Relaxed structures from a DFT study of these cases:
- solid C9H27PSi3 (SMILES C[Si](C)(C)P([Si](C)(C)C)[Si](C)(C)C); molecular crystal, 4 formula units per primitive cell
- gaseous C9H27PSi3 (SMILES C[Si](C)(C)P([Si](C)(C)C)[Si](C)(C)C); 4 formula units per primitive cell

They can include metastable forms, forms that only their symmetry keeps from distorting, and reference structures, such as a clean host or a free molecule. Many lattices were held, and may come from another functional.

The crystal (C9H27PSi3), relaxed in rev-vdW-DF2 with the lattice free:
{"group": "P2_1/c", "cell": {"a": 9.803, "b": 14.851, "c": 11.95, "beta": 114.65}, "sites": [["C", "4e", 0.006, 0.5908, 0.1209], ["C", "4e", 0.0353, 0.1759, 0.7259], ["C", "4e", 0.1017, 0.6731, 0.5852], ["C", "4e", 0.1453, 0.0387, 0.9381], ["C", "4e", 0.2561, 0.0951, 0.3026], ["C", "4e", 0.3066, 0.028, 0.5596], ["C", "4e", 0.3952, 0.6949, 0.9195], ["C", "4e", 0.4527, 0.6152, 0.3527], ["C", "4e", 0.465, 0.1646, 0.8768], ["H", "4e", 0.0097, 0.7439, 0.805], ["H", "4e", 0.0313, 0.5197, 0.1489], ["H", "4e", 0.0446, 0.6042, 0.0481], ["H", "4e", 0.0503, 0.6271, 0.8317], ["H", "4e", 0.0567, 0.5096, 0.3841], ["H", "4e", 0.0729, 0.6328, 0.2012], ["H", "4e", 0.0818, 0.6627, 0.4883], ["H", "4e", 0.1357, 0.1683, 0.7073], ["H", "4e", 0.1502, 0.7407, 0.6131], ["H", "4e", 0.1742, 0.0266, 0.0364], ["H", "4e", 0.186, 0.6233, 0.6415], ["H", "4e", 0.2006, 0.1432, 0.2269], ["H", "4e", 0.224, 0.0261, 0.2661], ["H", "4e", 0.2453, 0.0236, 0.9213], ["H", "4e", 0.2773, 0.035, 0.6386], ["H", "4e", 0.2778, 0.5412, 0.0238], ["H", "4e", 0.2822, 0.7169, 0.9069], ["H", "4e", 0.3425, 0.592, 0.346], ["H", "4e", 0.3779, 0.1016, 0.331], ["H", "4e", 0.3872, 0.6681, 0.831], ["H", "4e", 0.3984, 0.1024, 0.846], ["H", "4e", 0.417, 0.2146, 0.8023], ["H", "4e", 0.4196, 0.649, 0.6116], ["H", "4e", 0.4292, 0.0362, 0.5939], ["H", "4e", 0.4296, 0.6396, 0.9871], ["H", "4e", 0.4367, 0.6404, 0.2612], ["H", "4e", 0.4721, 0.0564, 0.1259], ["P", "4e", 0.2504, 0.249, 0.5275], ["Si", "4e", 0.0772, 0.1577, 0.8932], ["Si", "4e", 0.2019, 0.1123, 0.4352], ["Si", "4e", 0.4716, 0.2068, 0.0277]]}

A free molecule (9 C, 27 H, 1 P and 3 Si atoms), relaxed in rev-vdW-DF2:
40
pbc="F F F"
H -2.676 3.494 0.091
H -1.308 3.542 1.236
H -2.565 2.294 1.403
H -0.728 3.548 -2.178
H 0.507 2.297 -2.442
H 0.711 3.485 -1.13
H -2.838 1.366 -2.086
H -1.667 0.027 -2.176
H -2.842 0.098 -0.84
H -1.701 -3.276 0.803
H -1.693 -2.09 -0.527
H -0.2 -2.957 -0.094
H -3.004 -0.129 1.568
H -2.811 -1.337 2.859
H -2.121 0.294 3.057
H 0.529 -1.178 3.757
H 1.282 -2.311 2.612
H -0.239 -2.754 3.426
H 1.973 -1.34 -2.929
H 0.413 -1.668 -2.135
H 0.721 -0.079 -2.875
H 3.261 -1.435 1.112
H 2.161 -2.593 0.323
H 3.647 -2.076 -0.505
H 2.78 1.913 -1.558
H 3.726 1.368 -0.155
H 3.99 0.621 -1.753
P 0.493 0.625 0.81
C -1.977 2.871 0.674
C -0.026 2.868 -1.667
C -2.189 0.705 -1.485
C -1.106 -2.484 0.315
C -2.306 -0.511 2.328
C 0.319 -1.919 2.97
C 1.181 -0.898 -2.301
C 2.824 -1.734 0.146
C 3.223 1.03 -1.074
Si -0.985 1.758 -0.48
Si -0.694 -1.145 1.581
Si 1.935 -0.289 -0.681
